Relaxed surfaces of ScMg2SbO6 (R-3)

Miller indices refer to the conventional cell with roughly a = 5.2 Å, c = 14.1 Å. A slab's termination, or an adsorbate's site, needn't be the most stable one. Unless it was free, the lattice is the bulk crystal's, which may come from another functional.

A (0001) slab (12 Mg, 36 O, 6 Sb and 6 Sc atoms), relaxed in r2SCAN:
60
Lattice="5.2223 0 0 0 9.0452 0 0 0 29.4322" pbc="T T F"
Sc 0.07 0.08 7.993
O 1.84 0.168 8.716
O 4.252 1.488 8.707
O 4.468 7.587 8.69
O 1.848 2.937 8.849
O 4.341 4.781 8.796
O 1.642 6.113 8.808
Mg 5.194 3.133 9.298
Mg 2.662 7.601 9.481
Mg 2.61 4.596 9.726
Sb 0.031 6.111 9.84
Sb 2.616 1.563 9.949
O 3.679 2.945 10.884
O 0.809 4.593 10.929
O 3.551 6.278 10.902
O 3.321 0.011 11.007
O 0.93 7.511 11.049
O 0.984 1.653 11.102
Mg 5.185 0.082 11.736
Sc 0.064 3.226 12.161
Sc 2.578 7.394 12.264
O 4.565 1.432 13.506
O 4.321 7.706 13.56
O 1.654 8.888 13.633
O 1.597 3.161 13.686
O 4.286 4.357 13.653
O 1.899 6.11 13.745
Mg 2.648 1.521 14.143
Mg 5.197 6.023 14.32
Sb 0 0 14.716
Sb 2.611 4.523 14.716
Mg 0.025 3.022 15.112
Mg 2.574 7.525 15.289
O 3.323 2.935 15.687
O 3.625 5.885 15.746
O 3.568 0.157 15.799
O 0.936 4.689 15.779
O 0.901 1.339 15.873
O 0.657 7.614 15.926
Sc 2.644 1.651 17.169
Sc 5.158 5.82 17.272
Mg 0.038 8.963 17.696
O 4.238 7.393 18.33
O 4.292 1.534 18.383
O 1.901 9.035 18.425
O 1.672 2.767 18.53
O 4.414 4.452 18.504
O 1.544 6.1 18.548
Sb 2.606 7.482 19.483
Sb 5.191 2.934 19.593
Mg 2.613 4.45 19.706
Mg 2.56 1.444 19.951
Mg 0.028 5.912 20.134
O 3.58 2.932 20.624
O 0.881 4.264 20.636
O 3.374 6.109 20.584
O 0.754 1.459 20.743
O 0.971 7.557 20.726
O 3.383 8.877 20.716
Sc 5.153 8.965 21.439

A (0001) slab (6 Mg, 18 O, 3 Sb and 3 Sc atoms), relaxed in r2SCAN with the first 10 atoms held:
30
Lattice="5.2223 0 0 -2.6111 4.5226 0 0 0 28.0704" pbc="T T F"
O 1.618 0.144 12.294
O 4.289 1.329 12.294
O 1.927 3.05 12.294
Mg 0 3.015 12.888
Sb 2.611 1.508 13.354
Mg 0 0 13.821
O 0.933 1.686 14.414
O -1.618 2.871 14.414
O 0.684 4.488 14.414
Sc 0 3.015 15.776
Mg 0 0 7.25
O -0.903 1.653 7.517
O 1.631 2.914 7.517
O -0.728 4.478 7.517
Mg 2.611 1.508 8.629
Sb 0 3.015 8.591
O 0.8 1.559 9.696
O -1.661 3.05 9.696
O 0.861 4.436 9.696
Sc 0 0 10.672
Mg 2.611 1.508 16.329
O -0.751 1.55 17.102
O 1.644 3.097 17.102
O -0.893 4.398 17.102
Sb 0 0 18.185
Mg 0 3.015 18.577
O 3.597 0.007 19.383
O 0.819 1.404 19.383
O 3.417 3.112 19.383
Sc 2.611 1.508 20.139

A (2-1-16) slab (12 Mg, 36 O, 6 Sb and 6 Sc atoms), relaxed in r2SCAN:
60
Lattice="7.7348 0 0 -3.5259 8.3297 0 0 0 24.4623" pbc="T T F"
O 0.793 5.172 7.435
Mg 1.797 0.718 7.53
O 2.27 2.757 7.571
O -0.034 8.061 7.646
O -1.59 4.043 7.713
O -0.067 1.526 7.838
Sb 0.298 3.389 7.906
Mg -0.995 6.178 7.884
O -2.645 7.252 7.931
Sc 4.224 3.403 8.044
Mg 1.764 5.694 9.151
O 4.439 1.933 9.295
O 3.421 4.546 9.445
Sc 4.255 8.158 9.41
O 2.208 7.622 9.451
Sb 0.335 8.318 9.523
O 2.007 0.724 9.72
O 0.691 3.71 9.781
O -0.166 6.398 9.807
Mg 2.3 2.608 10.101
Mg 5.353 2.246 11.048
O 4.381 6.789 11.042
O 7.007 1.123 11.167
O 5.708 4.226 11.235
Sc -0.042 4.994 11.333
Sb 3.839 4.92 11.406
O 1.975 5.6 11.444
O 4.275 0.354 11.459
Mg 2.448 7.584 11.621
O 3.345 3.015 11.71
O 0.181 3.389 12.752
Mg -2.448 7.149 12.841
O 1.551 0.803 13.018
O -0.75 6.049 13.003
Sc 3.568 1.409 13.13
Sb -0.314 1.483 13.057
O 5.553 2.178 13.227
O 4.254 5.28 13.296
Mg 5.908 4.157 13.415
O 3.354 7.944 13.421
Mg 1.226 3.796 14.361
O 3.691 0.006 14.655
O 2.835 2.693 14.681
O 1.519 5.679 14.742
Sb -0.335 6.415 14.939
O 0.105 1.858 15.017
O -2.208 7.112 15.011
Sc 3.48 6.575 15.052
O -0.913 4.47 15.167
Mg 1.762 0.709 15.311
Sc -0.698 3 16.418
O 2.645 7.481 16.531
Mg 4.521 0.225 16.578
Sb 3.228 3.014 16.556
O 3.593 4.877 16.624
O 5.116 2.36 16.749
O 0.034 6.673 16.816
O 1.256 3.647 16.892
Mg 1.729 5.685 16.933
O 2.733 1.231 17.027

A (10-14) slab (8 Mg, 24 O, 4 Sb and 4 Sc atoms), relaxed in r2SCAN:
40
Lattice="5.2223 0 0 0 7.7348 0 0 0 25.7006" pbc="T T F"
O 4.401 5.656 7.578
O 1.006 1.392 7.709
Mg 0.158 7.192 8.042
Sc 2.953 5.041 8.524
O 2.008 6.87 8.593
O 3.289 2.837 8.656
Sb 2.536 0.993 8.802
Mg 0.002 2.525 9.06
O 4.325 0.51 9.421
O 1.019 4.12 9.748
O 1.657 1.437 10.45
O 3.564 5.088 10.502
Mg 2.606 3.189 10.799
O 4.51 2.688 11.266
Sb 0.027 4.55 11.4
Sc 5.188 0.726 11.489
O 0.675 6.433 11.568
Mg 2.606 6.035 12.02
O 1.7 4.046 12.369
O 3.589 7.689 12.601
O 4.245 4.938 13.099
O 0.911 0.846 13.332
Mg 0.005 6.592 13.681
O 1.937 6.194 14.132
Sc 2.646 4.166 14.212
Sb 2.584 0.342 14.3
O 3.324 2.204 14.435
Mg 0.006 1.703 14.902
O 4.27 7.538 15.199
O 0.954 3.455 15.251
O 1.592 0.772 15.953
O 3.509 4.382 16.279
Mg 2.609 2.367 16.64
Sb 0.075 3.899 16.898
O 4.544 2.055 17.045
O 0.603 5.757 17.108
Sc 4.881 7.586 17.176
Mg 2.453 5.434 17.659
O 1.605 3.5 17.992
O 3.432 6.971 18.122

A (2-1-13) slab (20 Mg, 60 O, 10 Sb and 10 Sc atoms), relaxed in r2SCAN with the first 34 atoms held:
100
Lattice="9.0452 0 0 -3.0151 11.006 0 0 0 26.3924" pbc="T T F"
Mg 4.523 1.303 11.119
Mg 3.015 6.806 11.119
O 4.344 5.02 11.216
O 2.837 10.523 11.216
O -1.364 4.991 11.269
O -2.871 10.494 11.269
Sc 7.538 3.025 12.047
Sc 6.03 8.528 12.047
O 7.394 1.059 12.825
O 5.886 6.562 12.825
O 1.686 1.03 12.878
O 0.178 6.533 12.878
Mg 1.508 4.747 12.975
Mg 0 10.25 12.975
O 4.488 0.912 13.097
O 2.98 6.415 13.097
Sb 4.523 5.157 13.196
Sb 3.015 10.66 13.196
O 6.065 3.899 13.296
O 4.557 9.402 13.296
Mg 0 0.065 13.417
Mg -1.508 5.568 13.417
O -0.178 3.781 13.515
O -1.686 9.284 13.515
O 3.159 3.752 13.568
O 1.651 9.255 13.568
Sc 3.015 1.786 14.345
Sc 1.508 7.289 14.345
O 1.364 5.323 15.123
O -0.144 10.826 15.123
O 4.701 5.294 15.176
O 3.194 10.797 15.176
Mg 6.03 3.508 15.273
Mg 4.523 9.011 15.273
O 7.438 3.159 7.951
Sc 5.914 10.935 8.009
O 5.901 9.004 8.078
O 2.961 8.741 8.224
O 0.166 8.787 8.327
O 4.494 3.298 8.406
O 1.742 3.51 8.375
Mg 1.46 7.268 8.441
Mg 2.941 1.916 8.456
O 5.948 6.473 8.643
Sb 6.027 2.17 8.691
Sb 4.491 7.711 8.708
Mg -1.48 7.763 8.664
O 7.321 0.573 8.764
O 4.623 0.753 8.795
O 1.446 0.622 8.879
Mg -0.06 3.949 8.871
O 3.141 6.259 8.936
O -0.104 6.04 8.952
Sc 3.019 4.294 9.638
Sc 1.315 9.761 9.576
O 2.895 2.299 10.545
O 1.389 7.815 10.549
O 6.185 2.287 10.617
Mg 6.034 5.962 10.629
O 4.636 7.873 10.631
O -1.574 7.608 10.729
Mg 7.509 0.5 10.773
O -0.074 2.156 10.753
Sb 1.495 0.955 10.895
Sb 0.017 6.43 10.91
O 1.531 5.126 10.999
O 0.021 10.673 10.978
O 7.514 5.188 15.393
O 6.01 10.647 15.414
Sb -0.017 3.884 15.483
Sb -1.495 9.359 15.497
O 0.074 8.158 15.64
Mg 1.536 9.814 15.62
O 1.574 2.706 15.664
O 4.409 2.441 15.761
O 7.656 2.499 15.843
Mg 3.011 4.352 15.764
O 2.86 8.027 15.776
O 6.15 8.015 15.847
Sc 7.73 0.553 16.816
Sc 6.026 6.02 16.754
O 0.104 4.274 17.44
O 5.904 4.055 17.456
Mg 0.06 6.365 17.521
O -1.446 9.692 17.514
O 4.422 9.561 17.598
O 1.725 9.741 17.628
Mg 1.48 2.551 17.728
Sb 4.555 2.603 17.684
O 3.097 3.841 17.75
Sb 3.018 8.145 17.702
Mg 6.104 8.398 17.936
Mg 7.585 3.046 17.951
O -1.742 6.804 18.018
O 4.551 7.016 17.986
O -0.166 1.528 18.066
O 6.084 1.573 18.169
O 3.144 1.31 18.314
O 1.607 7.155 18.441
Sc 0.116 10.385 18.383
